Relaxed structures: P63mc GaN(11-20) on Fd-3m Si(110)

3 cells of GaN(11-20) on 4 of Si(110), with [1-100] along [001]; the film is strained by −1.2% and −1.5% in the plane and +1.0% along its normal. The learned potential PET-MAD placed the film on the substrate, for up to three pairs of terminations. DFT then relaxed up to 6 Å on each side of the interface, with the rest of the substrate held and the rest of the film rigid, and the same atoms of each slab alone.

The interface (72 Ga, 8 H, 72 N and 96 Si atoms), relaxed in r2SCAN+rVV10:
248
Lattice="0 5.431 0 -15.3612 0 0 0 0 56" pbc="T T F"
H -15.353 2.223 7.174
H -11.513 2.223 7.174
H -7.673 2.223 7.174
H -3.832 2.223 7.174
H -13.43 4.58 7.174
H -9.589 4.58 7.174
H -5.749 4.58 7.174
H -1.909 4.58 7.174
Si -13.434 0.02 8.389
Si -9.593 0.02 8.389
Si -5.753 0.02 8.389
Si -1.913 0.02 8.389
Si -15.353 1.355 8.39
Si -11.513 1.355 8.39
Si -7.672 1.355 8.39
Si -3.832 1.355 8.39
Si -15.355 2.723 10.29
Si -11.515 2.723 10.29
Si -7.675 2.723 10.29
Si -3.834 2.723 10.29
Si -13.434 4.077 10.288
Si -9.594 4.077 10.288
Si -5.754 4.077 10.288
Si -1.913 4.077 10.288
Si -13.439 0.004 12.204
Si -9.598 0.004 12.204
Si -5.758 0.004 12.204
Si -1.918 0.004 12.204
Si -15.357 1.359 12.202
Si -11.517 1.359 12.202
Si -7.677 1.359 12.202
Si -3.836 1.359 12.202
Si -11.521 2.716 14.117
Si -7.681 2.716 14.117
Si -3.84 2.716 14.117
Si 0 2.716 14.117
Si -13.441 4.073 14.117
Si -9.601 4.073 14.117
Si -5.76 4.073 14.117
Si -1.92 4.073 14.117
Si -13.441 0 16.037
Si -9.601 0 16.037
Si -5.76 0 16.037
Si -1.92 0 16.037
Si -11.521 1.358 16.037
Si -7.681 1.358 16.037
Si -3.84 1.358 16.037
Si 0 1.358 16.037
Si -11.521 2.716 17.957
Si -7.681 2.716 17.957
Si -3.84 2.716 17.957
Si 0 2.716 17.957
Si -13.441 4.073 17.957
Si -9.601 4.073 17.957
Si -5.76 4.073 17.957
Si -1.92 4.073 17.957
Si -13.441 0 19.877
Si -9.601 0 19.877
Si -5.76 0 19.877
Si -1.92 0 19.877
Si -11.521 1.358 19.877
Si -7.681 1.358 19.877
Si -3.84 1.358 19.877
Si 0 1.358 19.877
Si -11.521 2.716 21.797
Si -7.681 2.716 21.797
Si -3.84 2.716 21.797
Si 0 2.716 21.797
Si -13.441 4.073 21.797
Si -9.601 4.073 21.797
Si -5.76 4.073 21.797
Si -1.92 4.073 21.797
Si -13.441 0 23.718
Si -9.601 0 23.718
Si -5.76 0 23.718
Si -1.92 0 23.718
Si -11.521 1.358 23.718
Si -7.681 1.358 23.718
Si -3.84 1.358 23.718
Si 0 1.358 23.718
Si -7.688 2.747 25.574
Si -3.822 2.752 25.562
Si -5.749 4.063 25.582
Si -15.332 2.711 25.695
Si -11.543 2.716 25.662
Si -13.423 4.116 25.701
Si -9.638 4.072 25.66
Si -1.887 4.075 25.681
Si -7.668 1.259 27.344
Si -3.813 1.341 27.385
Si -5.719 5.387 27.481
Si -9.637 0.043 27.575
Si -1.942 0.019 27.609
Si -0.004 1.329 27.634
Si -13.422 0.002 27.709
Si -11.511 1.46 27.664
Si -7.66 2.598 29.174
Si -5.741 3.865 29.25
Si -3.764 2.651 29.257
Si -9.241 4.181 29.501
Si -11.333 2.809 29.689
Si -13.504 4.009 29.669
Si -2.343 4.433 29.731
Si -15.118 2.239 29.784
Ga -13.338 1.386 31.137
N -11.349 1.621 31.086
Ga -2.909 1.581 31.15
N -0.855 1.594 31.108
N -8.793 5.03 31.059
Ga -0.45 5.018 31.135
N -3.306 5.102 31.144
Ga -7.851 1.399 31.159
N -13.798 4.913 31.18
Ga -5.346 5.038 31.201
Ga -10.664 5.284 31.333
N -6.019 1.298 31.444
N -8.662 2.313 32.74
Ga -7.967 4.126 32.701
N -13.758 2.279 32.834
Ga -5.399 2.316 32.838
Ga -10.572 2.427 32.776
N -3.443 2.376 32.837
Ga -0.334 2.371 32.829
Ga -13.188 4.107 32.834
N -6.043 4.124 32.829
N -11.251 4.242 32.795
Ga -2.841 4.198 32.822
N -0.905 4.21 32.849
N -8.616 5.042 34.33
Ga -13.116 1.432 34.422
N -11.18 1.496 34.369
Ga -7.982 1.454 34.365
Ga -2.876 1.467 34.423
N -0.938 1.473 34.42
N -13.739 5.044 34.419
Ga -10.54 5.101 34.415
Ga -5.456 5.068 34.398
N -3.506 5.078 34.404
Ga -0.312 5.089 34.437
N -6.061 1.459 34.469
N -13.735 2.342 36.012
N -8.621 2.341 35.988
Ga -10.544 2.364 36.002
Ga -5.436 2.362 36.023
N -3.496 2.358 36.021
Ga -0.315 2.366 36.016
Ga -13.112 4.165 36.019
N -11.175 4.193 35.996
Ga -7.99 4.174 35.982
N -6.062 4.184 36.02
Ga -2.883 4.181 36.005
N -0.941 4.186 36.02
Ga -13.115 1.463 37.61
N -11.176 1.471 37.61
Ga -7.995 1.463 37.61
N -6.056 1.471 37.61
Ga -2.874 1.463 37.61
N -0.935 1.471 37.61
N -13.737 5.065 37.609
Ga -10.556 5.074 37.61
N -8.616 5.065 37.609
Ga -5.435 5.074 37.61
N -3.496 5.065 37.609
Ga -0.315 5.074 37.61
N -13.737 2.35 39.217
Ga -10.556 2.358 39.217
N -8.616 2.35 39.217
Ga -5.435 2.358 39.217
N -3.496 2.35 39.217
Ga -0.315 2.358 39.217
Ga -13.115 4.179 39.217
N -11.176 4.187 39.217
Ga -7.995 4.179 39.217
N -6.056 4.187 39.217
Ga -2.874 4.179 39.217
N -0.935 4.187 39.217
Ga -13.115 1.463 40.825
N -11.176 1.471 40.825
Ga -7.995 1.463 40.825
N -6.056 1.471 40.825
Ga -2.874 1.463 40.825
N -0.935 1.471 40.825
N -13.737 5.065 40.825
Ga -10.556 5.074 40.825
N -8.616 5.065 40.825
Ga -5.435 5.074 40.825
N -3.496 5.065 40.825
Ga -0.315 5.074 40.825
N -13.737 2.35 42.432
Ga -10.556 2.358 42.432
N -8.616 2.35 42.432
Ga -5.435 2.358 42.432
N -3.496 2.35 42.432
Ga -0.315 2.358 42.432
Ga -13.115 4.179 42.432
N -11.176 4.187 42.432
Ga -7.995 4.179 42.432
N -6.056 4.187 42.432
Ga -2.874 4.179 42.432
N -0.935 4.187 42.432
Ga -13.115 1.463 44.04
N -11.176 1.471 44.04
Ga -7.995 1.463 44.04
N -6.056 1.471 44.04
Ga -2.874 1.463 44.04
N -0.935 1.471 44.04
N -13.737 5.065 44.04
Ga -10.556 5.074 44.04
N -8.616 5.065 44.04
Ga -5.435 5.074 44.04
N -3.496 5.065 44.04
Ga -0.315 5.074 44.04
N -13.73 2.341 45.65
N -8.61 2.341 45.65
N -3.489 2.341 45.65
Ga -10.547 2.365 45.623
Ga -5.427 2.365 45.623
Ga -0.307 2.365 45.623
Ga -13.107 4.171 45.623
Ga -7.987 4.171 45.623
Ga -2.866 4.171 45.623
N -11.169 4.194 45.651
N -6.048 4.194 45.651
N -0.928 4.194 45.651
N -11.181 1.472 47.248
N -6.061 1.472 47.248
N -0.94 1.472 47.248
N -13.74 5.063 47.248
N -8.619 5.063 47.248
N -3.499 5.063 47.248
Ga -13.113 1.446 47.288
Ga -7.993 1.446 47.288
Ga -2.872 1.446 47.288
Ga -10.553 5.091 47.288
Ga -5.433 5.091 47.288
Ga -0.312 5.091 47.288
Ga -10.428 2.54 48.64
Ga -5.307 2.54 48.64
Ga -0.187 2.54 48.64
Ga -12.987 3.994 48.641
Ga -7.867 3.994 48.641
Ga -2.746 3.994 48.641
N -13.745 2.321 48.872
N -8.625 2.321 48.872
N -3.505 2.321 48.872
N -11.185 4.214 48.874
N -6.065 4.214 48.874
N -0.944 4.214 48.874

The strained slab of P63mc GaN(11-20) alone (72 Ga and 72 N atoms), relaxed in r2SCAN+rVV10:
144
Lattice="0 5.431 0 -15.3612 0 0 0 0 30.72" pbc="T T F"
N -11.15 1.527 6.513
N -6.03 1.527 6.513
N -0.909 1.527 6.513
N -13.71 5.077 6.513
N -8.59 5.077 6.513
N -3.47 5.077 6.513
Ga -12.956 1.322 6.729
Ga -7.836 1.322 6.729
Ga -2.716 1.322 6.729
Ga -10.396 5.281 6.729
Ga -5.276 5.281 6.729
Ga -0.155 5.281 6.729
N -13.708 2.385 8.134
Ga -10.521 2.407 8.093
N -8.588 2.385 8.134
Ga -5.401 2.407 8.093
N -3.467 2.385 8.134
Ga -0.28 2.407 8.093
Ga -13.081 4.197 8.093
N -11.148 4.219 8.134
Ga -7.961 4.197 8.093
N -6.028 4.219 8.134
Ga -2.84 4.197 8.093
N -0.907 4.219 8.134
N -11.138 1.513 9.737
N -6.018 1.513 9.737
N -0.897 1.513 9.737
N -13.698 5.091 9.736
N -8.578 5.091 9.737
N -3.457 5.091 9.737
Ga -13.075 1.489 9.756
Ga -7.955 1.489 9.756
Ga -2.834 1.489 9.756
Ga -10.515 5.114 9.756
Ga -5.394 5.114 9.756
Ga -0.274 5.114 9.756
N -13.704 2.386 11.345
Ga -10.52 2.392 11.34
N -8.584 2.386 11.345
Ga -5.399 2.392 11.34
N -3.463 2.386 11.345
Ga -0.279 2.392 11.34
Ga -13.08 4.212 11.34
N -11.144 4.218 11.345
Ga -7.96 4.212 11.34
N -6.023 4.218 11.345
Ga -2.839 4.212 11.34
N -0.903 4.218 11.345
Ga -13.08 1.497 12.945
N -11.141 1.505 12.945
Ga -7.96 1.497 12.945
N -6.021 1.505 12.945
Ga -2.839 1.497 12.945
N -0.9 1.505 12.945
N -13.702 5.099 12.945
Ga -10.521 5.107 12.945
N -8.581 5.099 12.945
Ga -5.4 5.107 12.945
N -3.461 5.099 12.945
Ga -0.28 5.107 12.945
N -13.702 2.384 14.553
Ga -10.521 2.392 14.553
N -8.581 2.384 14.553
Ga -5.4 2.392 14.553
N -3.461 2.384 14.553
Ga -0.28 2.392 14.553
Ga -13.08 4.212 14.553
N -11.141 4.22 14.553
Ga -7.96 4.212 14.553
N -6.021 4.22 14.553
Ga -2.839 4.212 14.553
N -0.9 4.22 14.553
Ga -13.08 1.497 16.16
N -11.141 1.505 16.16
Ga -7.96 1.497 16.16
N -6.021 1.505 16.16
Ga -2.839 1.497 16.16
N -0.9 1.505 16.16
N -13.702 5.099 16.16
Ga -10.521 5.107 16.16
N -8.581 5.099 16.16
Ga -5.4 5.107 16.16
N -3.461 5.099 16.16
Ga -0.28 5.107 16.16
N -13.702 2.384 17.768
Ga -10.521 2.392 17.768
N -8.581 2.384 17.768
Ga -5.4 2.392 17.768
N -3.461 2.384 17.768
Ga -0.28 2.392 17.768
Ga -13.08 4.212 17.768
N -11.141 4.22 17.768
Ga -7.96 4.212 17.768
N -6.021 4.22 17.768
Ga -2.839 4.212 17.768
N -0.9 4.22 17.768
Ga -13.08 1.497 19.375
N -11.141 1.505 19.376
Ga -7.96 1.497 19.375
N -6.021 1.505 19.376
Ga -2.839 1.497 19.375
N -0.9 1.505 19.376
N -13.702 5.099 19.375
Ga -10.521 5.107 19.375
N -8.581 5.099 19.375
Ga -5.4 5.107 19.375
N -3.461 5.099 19.375
Ga -0.28 5.107 19.375
N -13.695 2.375 20.985
Ga -10.512 2.399 20.959
N -8.575 2.375 20.985
Ga -5.392 2.399 20.959
N -3.454 2.375 20.985
Ga -0.272 2.399 20.959
Ga -13.072 4.205 20.959
N -11.134 4.228 20.986
Ga -7.952 4.205 20.959
N -6.013 4.228 20.986
Ga -2.831 4.205 20.959
N -0.893 4.228 20.986
Ga -13.078 1.479 22.623
N -11.146 1.506 22.583
Ga -7.958 1.479 22.623
N -6.026 1.506 22.583
Ga -2.837 1.479 22.623
N -0.905 1.506 22.583
N -13.705 5.097 22.584
Ga -10.518 5.125 22.624
N -8.584 5.097 22.584
Ga -5.398 5.125 22.624
N -3.464 5.097 22.584
Ga -0.277 5.125 22.624
Ga -10.393 2.574 23.975
Ga -5.272 2.574 23.975
Ga -0.152 2.574 23.975
Ga -12.952 4.028 23.977
Ga -7.832 4.028 23.977
Ga -2.711 4.028 23.977
N -13.71 2.355 24.207
N -8.59 2.355 24.207
N -3.47 2.355 24.207
N -11.15 4.248 24.209
N -6.03 4.248 24.209
N -0.909 4.248 24.209
